Relaxed surfaces of Sb3Sc9N8 (P-3m1)

Miller indices refer to the conventional cell with roughly a = 3.2 Å, c = 65.2 Å. A slab's termination, or an adsorbate's site, needn't be the most stable one. Unless it was free, the lattice is the bulk crystal's, which may come from another functional.

A (0001) slab (16 N, 6 Sb and 18 Sc atoms), relaxed in r2SCAN:
40
Lattice="3.2118 0 0 -1.6059 2.7815 0 0 0 75.8515" pbc="T T F"
Sb 1.606 0.927 7.445
Sc 0 0 9.917
N 0 1.854 11.04
Sc 1.606 0.927 12.459
N 0 0 13.662
Sc 0 1.854 15.016
N 1.606 0.927 16.264
Sc 0 0 17.583
N 0 1.854 18.859
Sc 1.606 0.927 20.156
N 0 0 21.451
Sc 0 1.854 22.729
N 1.606 0.927 24.045
Sc 0 0 25.295
N 0 1.854 26.648
Sc 1.606 0.927 27.852
N 0 0 29.271
Sc 0 1.854 30.392
Sb 1.606 0.927 32.849
Sb 0 0 36.5
Sb 0 0 39.352
Sb 0 1.854 43.002
Sc 1.606 0.927 45.46
N 0 0 46.581
Sc 0 1.854 48
N 1.606 0.927 49.204
Sc 0 0 50.556
N 0 1.854 51.806
Sc 1.606 0.927 53.123
N 0 0 54.4
Sc 0 1.854 55.696
N 1.606 0.927 56.993
Sc 0 0 58.269
N 0 1.854 59.587
Sc 1.606 0.927 60.836
N 0 0 62.189
Sc 0 1.854 63.393
N 1.606 0.927 64.812
Sc 0 0 65.935
Sb 0 1.854 68.406

A (01-16) slab (64 N, 24 Sb and 72 Sc atoms), relaxed in r2SCAN with the first 62 atoms held:
160
Lattice="3.2118 0 0 0 67.067 0 0 0 25.7839" pbc="T T F"
N 1.606 24.176 10.899
N 1.606 38.503 11.048
N 0 57.32 11
Sc 0 12.213 11.101
Sb 1.606 0.682 11.192
Sb 0 4.434 11.185
Sc 1.606 45.304 11.215
N 0 18.911 11.295
N 1.606 52.027 11.402
Sc 1.606 7.045 11.472
Sc 0 25.574 11.498
Sc 0 40.109 11.592
Sc 1.606 58.638 11.618
N 1.606 13.656 11.688
N 0 46.772 11.795
Sc 1.606 20.379 11.875
Sb 0 61.249 11.905
Sb 1.606 65 11.898
N 1.606 27.179 12.042
Sc 0 53.469 11.989
N 0 8.363 12.09
N 1.606 41.507 12.19
Sc 0 15.162 12.258
N 0 21.886 12.445
Sc 1.606 48.258 12.37
Sc 1.606 9.967 12.635
N 1.606 55.009 12.551
Sc 0 28.497 12.661
N 1.606 16.631 12.838
Sb 0 35.243 12.843
Sc 0 43.047 12.752
Sb 1.606 31.132 12.941
N 0 49.744 12.946
Sc 1.606 23.328 13.032
Sc 1.606 37.877 13.123
Sc 0 56.408 13.148
N 0 11.366 13.233
N 1.606 44.489 13.339
Sc 0 18.117 13.413
Sc 1.606 51.212 13.526
N 0 24.868 13.593
N 0 39.196 13.742
N 1.606 58.012 13.694
Sc 1.606 12.906 13.795
Sb 0 1.375 13.886
Sb 1.606 5.126 13.879
Sc 0 45.996 13.909
N 1.606 19.603 13.989
N 0 52.719 14.096
Sc 0 7.737 14.166
Sc 1.606 26.266 14.192
Sc 1.606 40.801 14.286
Sc 0 59.33 14.312
N 0 14.348 14.382
N 1.606 47.464 14.489
Sc 0 21.071 14.569
Sb 1.606 61.941 14.599
Sb 0 65.692 14.592
N 0 27.871 14.736
Sc 1.606 54.161 14.683
N 1.606 9.055 14.784
N 0 42.199 14.884
Sb 0 34.192 7.15
N 1.606 15.571 7.726
Sc 1.606 36.675 7.671
Sc 1.606 22.235 7.846
Sc 0 55.198 7.906
Sc 0 16.691 8.027
N 0 10.24 8.127
N 0 23.494 8.248
N 1.606 43.405 8.262
Sc 1.606 50.055 8.347
Sc 1.606 11.487 8.428
N 0 37.857 8.355
N 1.606 56.567 8.383
Sb 1.606 3.86 8.52
Sc 0 44.573 8.537
Sb 0 0.051 8.597
Sc 0 6.45 8.739
N 1.606 18.348 8.739
N 0 51.288 8.768
Sc 1.606 24.982 8.919
Sc 0 57.957 8.922
Sc 1.606 39.476 8.993
Sb 1.606 60.494 9.118
N 0 12.952 9.155
Sc 0 19.551 9.241
N 1.606 46.209 9.255
Sb 0 64.371 9.287
Sc 1.606 14.406 9.427
N 0 26.431 9.428
Sc 1.606 52.79 9.384
N 1.606 7.519 9.459
N 0 40.681 9.574
N 1.606 21.296 9.653
Sc 0 47.438 9.727
Sc 0 9.311 9.844
N 0 54.292 9.78
Sb 1.606 34.55 9.872
Sc 1.606 42.394 9.946
Sc 1.606 27.775 9.953
N 0 15.975 10.247
Sb 0 30.382 10.205
N 1.606 49.132 10.17
Sc 0 22.651 10.408
Sc 0 37.178 10.405
Sc 1.606 55.761 10.508
N 1.606 10.645 10.635
Sc 1.606 17.337 10.669
N 0 43.822 10.739
Sc 0 50.509 10.923
Sc 1.606 15.866 14.861
N 1.606 22.553 15.044
Sc 0 49.037 15.115
N 0 55.73 15.149
Sc 0 10.614 15.276
Sc 1.606 29.197 15.379
Sc 1.606 43.724 15.376
N 1.606 50.4 15.537
N 0 17.243 15.614
Sb 1.606 35.993 15.579
Sc 0 23.981 15.838
Sc 0 38.6 15.831
Sb 0 31.825 15.912
Sc 1.606 57.064 15.94
N 1.606 12.083 16.004
Sc 1.606 18.937 16.057
N 0 45.079 16.131
N 1.606 25.693 16.21
N 0 58.856 16.325
Sc 0 13.585 16.4
N 1.606 39.944 16.355
Sc 0 51.968 16.357
Sb 1.606 2.004 16.497
N 0 20.166 16.529
Sc 1.606 46.824 16.543
N 1.606 53.423 16.629
Sb 0 5.881 16.666
Sc 0 26.898 16.791
Sc 1.606 8.417 16.862
Sc 0 41.393 16.865
N 1.606 15.087 17.015
N 0 48.027 17.045
Sc 1.606 59.925 17.045
Sc 1.606 21.801 17.247
Sb 1.606 66.324 17.186
Sb 0 62.515 17.264
N 0 9.808 17.401
Sc 0 16.32 17.437
N 1.606 28.517 17.429
Sc 0 54.888 17.356
N 0 22.97 17.521
N 1.606 42.881 17.536
N 1.606 56.135 17.657
Sc 1.606 49.684 17.757
Sc 1.606 11.177 17.878
Sc 0 44.14 17.938
Sc 0 29.7 18.113
N 0 50.804 18.057
Sb 1.606 32.183 18.634
